Relaxed structures: P-3m1 CaO2H2(0001) on P63/mmc MoS2(0001)

3 cells of CaO2H2(0001) on 4 of MoS2(0001), with [01-10] along [11-20]; the film is strained by +2.6% and +2.6% in the plane and −2.1% along its normal. The learned potential PET-MAD placed the film on the substrate, for up to three pairs of terminations. DFT then relaxed up to 6 Å on each side of the interface, with the rest of the substrate held and the rest of the film rigid, and the same atoms of each slab alone.

The interface (12 Ca, 24 H, 16 Mo, 24 O and 32 S atoms), relaxed in r2SCAN+rVV10:
108
Lattice="6.3495 0 0 -3.1748 5.4989 0 0 0 56" pbc="T T F"
S 1.586 0.918 7.012
S 4.761 0.918 7.012
S -0.001 3.667 7.012
S 3.174 3.667 7.012
Mo -0.002 1.833 8.567
Mo 3.173 1.833 8.567
Mo -1.59 4.583 8.567
Mo 1.585 4.583 8.567
S 1.585 0.918 10.123
S 4.76 0.918 10.123
S -0.002 3.668 10.123
S 3.173 3.668 10.123
S 0 1.833 13.172
S 3.175 1.833 13.172
S -1.587 4.582 13.172
S 1.587 4.582 13.172
Mo 1.587 0.916 14.728
Mo 4.762 0.916 14.728
Mo 0 3.666 14.728
Mo 3.175 3.666 14.728
S 0 1.833 16.284
S 3.175 1.833 16.284
S -1.587 4.582 16.284
S 1.587 4.582 16.284
S 1.587 0.916 19.374
S 4.762 0.916 19.374
S 0 3.666 19.374
S 3.175 3.666 19.374
Mo 0 1.833 20.929
Mo 3.175 1.833 20.929
Mo -1.587 4.582 20.929
Mo 1.587 4.582 20.929
S 1.587 0.916 22.485
S 4.762 0.916 22.485
S 0 3.666 22.485
S 3.175 3.666 22.485
S 0.001 1.829 25.527
S 3.179 1.83 25.527
S -1.583 4.582 25.527
S 1.594 4.577 25.527
Mo 1.592 0.918 27.082
Mo 4.762 0.912 27.082
Mo 0.004 3.662 27.08
Mo 3.183 3.659 27.082
S -0.004 1.831 28.633
S 3.179 1.829 28.645
S -1.578 4.586 28.632
S 1.594 4.571 28.631
H 1.093 1.814 30.877
H -2.076 3.656 30.878
H 1.103 5.476 30.879
O 1.106 1.815 31.836
O -2.083 3.64 31.837
O 1.092 5.49 31.839
Ca -1.02 1.815 32.924
Ca 2.155 3.648 32.926
Ca -1.019 5.481 32.926
O 3.213 1.815 34.036
O 0.039 3.648 34.032
O -3.136 5.481 34.032
H 3.213 1.812 34.999
H 0.039 3.644 34.996
H -3.136 5.478 34.995
H 1.1 1.807 35.528
H -2.077 3.639 35.528
H 1.098 5.474 35.528
O 1.099 1.808 36.492
O -2.076 3.641 36.492
O 1.099 5.474 36.492
Ca -1.017 1.808 37.602
Ca 2.157 3.641 37.602
Ca -1.017 5.474 37.602
O 3.214 1.807 38.713
O 0.039 3.64 38.713
O -3.136 5.473 38.713
H 3.215 1.805 39.68
H 0.041 3.638 39.68
H -3.134 5.471 39.68
H 1.101 1.807 40.153
H -2.073 3.64 40.153
H 1.101 5.473 40.153
O 1.099 1.808 41.121
O -2.076 3.641 41.121
O 1.099 5.474 41.121
Ca -1.017 1.808 42.231
Ca 2.157 3.641 42.231
Ca -1.017 5.474 42.231
O 3.214 1.807 43.342
O 0.039 3.64 43.342
O -3.136 5.473 43.342
H 3.218 1.805 44.304
H 0.043 3.638 44.304
H -3.132 5.471 44.304
H 1.116 1.807 44.849
H -2.058 3.64 44.849
H 1.116 5.473 44.849
O 1.117 1.814 45.81
O -2.058 3.647 45.81
O 1.117 5.48 45.81
Ca -0.998 1.814 46.917
Ca 2.177 3.647 46.917
Ca -0.998 5.48 46.917
O 3.233 1.814 48.017
O 0.058 3.647 48.017
O -3.117 5.48 48.017
H 3.238 1.806 48.975
H 0.063 3.639 48.975
H -3.111 5.472 48.975

The strained slab of P-3m1 CaO2H2(0001) alone (12 Ca, 24 H and 24 O atoms), relaxed in r2SCAN+rVV10:
60
Lattice="6.3495 0 0 -3.1748 5.4989 0 0 0 32" pbc="T T F"
H 1.102 1.804 6.936
H -2.072 3.637 6.936
H 1.102 5.47 6.936
O 1.1 1.805 7.896
O -2.075 3.638 7.896
O 1.1 5.471 7.896
Ca -1.016 1.805 8.995
Ca 2.159 3.638 8.995
Ca -1.016 5.471 8.995
O 3.217 1.805 10.103
O 0.042 3.638 10.103
O -3.132 5.471 10.103
H 3.216 1.802 11.067
H 0.041 3.635 11.067
H -3.133 5.468 11.067
H 1.103 1.8 11.61
H -2.072 3.633 11.61
H 1.102 5.466 11.61
O 1.104 1.801 12.574
O -2.071 3.634 12.574
O 1.104 5.467 12.574
Ca -1.012 1.802 13.684
Ca 2.162 3.635 13.684
Ca -1.012 5.468 13.684
O 3.219 1.801 14.795
O 0.044 3.634 14.795
O -3.131 5.467 14.795
H 3.22 1.799 15.762
H 0.046 3.631 15.762
H -3.129 5.465 15.762
H 1.106 1.801 16.235
H -2.068 3.634 16.235
H 1.106 5.467 16.235
O 1.104 1.801 17.203
O -2.071 3.634 17.203
O 1.104 5.467 17.203
Ca -1.012 1.802 18.313
Ca 2.162 3.635 18.313
Ca -1.012 5.468 18.313
O 3.219 1.801 19.424
O 0.044 3.634 19.424
O -3.131 5.467 19.424
H 3.223 1.798 20.386
H 0.048 3.631 20.386
H -3.127 5.464 20.386
H 1.121 1.801 20.931
H -2.053 3.634 20.931
H 1.121 5.466 20.931
O 1.122 1.808 21.892
O -2.053 3.64 21.892
O 1.122 5.473 21.892
Ca -0.993 1.808 23
Ca 2.182 3.641 23
Ca -0.993 5.474 23
O 3.238 1.808 24.099
O 0.063 3.641 24.099
O -3.112 5.474 24.099
H 3.243 1.8 25.058
H 0.068 3.632 25.058
H -3.106 5.465 25.058
